Relaxed surfaces of AsPtS (P213)

Miller indices refer to the conventional cell with roughly a = 6.0 Å. A slab's termination, or an adsorbate's site, needn't be the most stable one. Unless it was free, the lattice is the bulk crystal's, which may come from another functional.

A (100) slab (8 As, 8 Pt and 8 S atoms), relaxed in r2SCAN:
24
Lattice="5.9871 0 0 0 5.9871 0 0 0 24.5721" pbc="T T F"
As 2.293 2.118 7.047
S 0.755 5.172 7.181
Pt 2.964 5.865 7.846
Pt 0.08 2.873 7.876
As 5.322 0.589 8.325
S 3.636 3.553 8.309
As 0.684 3.782 10.11
S 2.284 0.829 10.206
Pt 5.981 0.115 10.791
Pt 2.957 3.112 10.861
As 3.66 5.435 11.423
S 5.324 2.476 11.475
As 2.327 2.442 13.149
S 0.663 5.47 13.097
Pt 3.03 0.119 13.711
Pt 0.006 3.108 13.781
S 3.703 3.823 14.366
As 5.303 0.788 14.462
As 0.665 3.582 16.247
S 2.351 0.56 16.263
Pt 3.024 2.872 16.726
Pt 5.907 5.867 16.696
S 5.232 2.179 17.391
As 3.695 5.112 17.525
